Relaxed structures: P42/mnm CrO2(101) on P63/mmc WB2(0001)

2 cells of CrO2(101) on 6 of WB2(0001), with [10-1] along [1-100]; the film is strained by +2.3% and −1.5% in the plane and −0.5% along its normal. The learned potential PET-MAD placed the film on the substrate, for up to three pairs of terminations. DFT then relaxed up to 6 Å on each side of the interface, with the rest of the substrate held and the rest of the film rigid, and the same atoms of each slab alone.

The interface (48 B, 20 Cr, 40 O and 24 W atoms), relaxed in r2SCAN+rVV10:
132
Lattice="0 5.2063 0 -9.0176 0 0 0 0 38.4" pbc="T T F"
B -6.011 1.734 6.576
B -3.005 1.734 6.576
B 0.001 1.734 6.576
B -7.513 2.602 6.589
B -4.507 2.602 6.589
B -1.501 2.602 6.589
B -7.514 4.337 6.576
B -4.508 4.337 6.576
B -1.502 4.337 6.576
B -9.016 5.205 6.589
B -6.01 5.205 6.589
B -3.004 5.205 6.589
W -7.511 0.869 8.155
W -4.506 0.869 8.155
W -1.5 0.869 8.155
W -9.014 3.472 8.155
W -6.009 3.472 8.155
W -3.003 3.472 8.155
B -6.011 1.735 9.743
B -3.006 1.735 9.743
B 0 1.735 9.743
B -7.514 4.338 9.743
B -4.509 4.338 9.743
B -1.503 4.338 9.743
B -7.515 0.865 10.394
B -4.509 0.865 10.394
B -1.503 0.865 10.394
B -6.012 3.468 10.394
B -3.006 3.468 10.394
B 0 3.468 10.394
W -6.012 1.735 11.954
W -3.006 1.735 11.954
W 0 1.735 11.954
W -7.515 4.339 11.954
W -4.509 4.339 11.954
W -1.503 4.339 11.954
B -6.012 0 13.547
B -3.006 0 13.547
B 0 0 13.547
B -7.515 0.868 13.547
B -4.509 0.868 13.547
B -1.503 0.868 13.547
B -7.515 2.603 13.547
B -4.509 2.603 13.547
B -1.503 2.603 13.547
B -6.012 3.471 13.547
B -3.006 3.471 13.547
B 0 3.471 13.547
W -9.016 1.742 15.082
W -3.028 1.736 15.146
W -7.493 4.339 15.146
W -1.504 4.345 15.082
W -6.01 1.726 15.179
W -4.51 4.329 15.179
B -7.504 0.881 16.724
B -1.498 0.88 16.672
B -3.017 3.484 16.724
B -0.005 3.483 16.672
B -4.519 0.846 16.799
B -6.001 3.45 16.799
B -9.013 1.772 17.321
B -1.507 4.375 17.321
B -3.013 1.732 17.367
B -7.508 4.335 17.367
B -6.009 1.703 17.485
B -4.512 4.306 17.485
W -1.451 0.957 18.794
W -0.052 3.56 18.794
W -7.67 0.879 18.887
W -2.851 3.482 18.887
W -4.363 0.798 19
W -6.158 3.4 19
O -2.82 1.691 20.178
O -7.701 4.294 20.178
O -6.946 1.811 20.484
O -3.575 4.415 20.484
Cr -6.326 0.141 21.428
Cr -8.65 2.564 21.363
Cr -4.194 2.744 21.428
Cr -1.87 5.168 21.363
O -0.383 0.965 21.919
O -1.119 3.569 21.919
O -4.869 1.06 21.955
O -5.651 3.664 21.955
O -7.81 2.54 23.023
O -3.278 2.547 23.012
O -7.244 5.148 23.01
O -2.712 5.142 23.022
Cr -8.652 0.984 23.751
Cr -4.111 0.988 23.764
Cr -6.409 3.591 23.764
Cr -1.869 3.587 23.751
O -5.531 2.035 24.429
O -1.031 2.021 24.427
O -4.985 4.635 24.427
O -0.471 4.624 24.427
O -7.782 0.893 25.422
O -3.268 0.89 25.432
O -7.254 3.492 25.431
O -2.74 3.494 25.421
Cr -6.387 1.948 26.142
Cr -1.878 1.948 26.142
Cr -8.642 4.552 26.142
Cr -4.133 4.552 26.142
O -5.497 0.442 26.873
O -0.988 0.442 26.873
O -5.023 3.045 26.873
O -0.514 3.045 26.873
O -7.277 1.871 27.828
O -2.768 1.871 27.828
O -7.752 4.474 27.828
O -3.243 4.474 27.828
Cr -6.387 0.364 28.56
Cr -1.878 0.364 28.56
Cr -8.642 2.967 28.56
Cr -4.133 2.967 28.56
O -5.023 1.46 29.292
O -0.514 1.46 29.292
O -5.497 4.064 29.292
O -0.988 4.064 29.292
O -7.277 0.287 30.247
O -2.768 0.287 30.247
O -7.752 2.89 30.247
O -3.243 2.89 30.247
Cr -8.642 1.383 30.979
Cr -4.133 1.383 30.979
Cr -6.387 3.986 30.979
Cr -1.878 3.986 30.979
O -5.497 2.479 31.711
O -0.988 2.479 31.711
O -5.023 5.082 31.711
O -0.514 5.082 31.711

The strained slab of P42/mnm CrO2(101) alone (20 Cr and 40 O atoms), relaxed in r2SCAN+rVV10:
60
Lattice="0 5.2063 0 -9.0176 0 0 0 0 25.6" pbc="T T F"
O -7.322 1.028 7.336
O -2.813 1.028 7.336
O -7.696 3.631 7.335
O -3.187 3.631 7.335
Cr -8.47 2.19 8.069
Cr -3.961 2.19 8.069
Cr -6.549 4.793 8.069
Cr -2.04 4.793 8.069
O -5.024 0.594 8.659
O -0.515 0.594 8.659
O -5.486 3.197 8.659
O -0.977 3.197 8.659
O -7.773 2.058 9.71
O -3.264 2.058 9.71
O -7.246 4.661 9.71
O -2.737 4.661 9.71
Cr -8.688 0.516 10.391
Cr -4.179 0.516 10.391
Cr -6.331 3.119 10.391
Cr -1.822 3.12 10.391
O -5.522 1.57 11.105
O -1.013 1.57 11.105
O -4.988 4.173 11.105
O -0.479 4.173 11.105
O -7.776 0.436 12.076
O -3.268 0.436 12.076
O -7.242 3.039 12.076
O -2.734 3.039 12.076
Cr -6.382 1.498 12.8
Cr -1.873 1.498 12.8
Cr -8.636 4.101 12.8
Cr -4.128 4.101 12.8
O -5.018 2.594 13.532
O -0.509 2.594 13.532
O -5.492 5.197 13.532
O -0.983 5.197 13.532
O -7.272 1.42 14.487
O -2.763 1.42 14.487
O -7.747 4.024 14.487
O -3.238 4.024 14.487
Cr -8.636 2.517 15.219
Cr -4.128 2.517 15.219
Cr -6.382 5.12 15.219
Cr -1.873 5.12 15.219
O -5.018 1.009 15.951
O -0.509 1.009 15.951
O -5.492 3.613 15.951
O -0.983 3.613 15.951
O -7.747 2.439 16.906
O -3.238 2.439 16.906
O -7.272 5.042 16.906
O -2.763 5.042 16.906
Cr -8.636 0.932 17.638
Cr -4.128 0.932 17.638
Cr -6.382 3.535 17.638
Cr -1.873 3.535 17.638
O -5.492 2.028 18.37
O -0.983 2.028 18.37
O -5.018 4.631 18.37
O -0.509 4.631 18.37
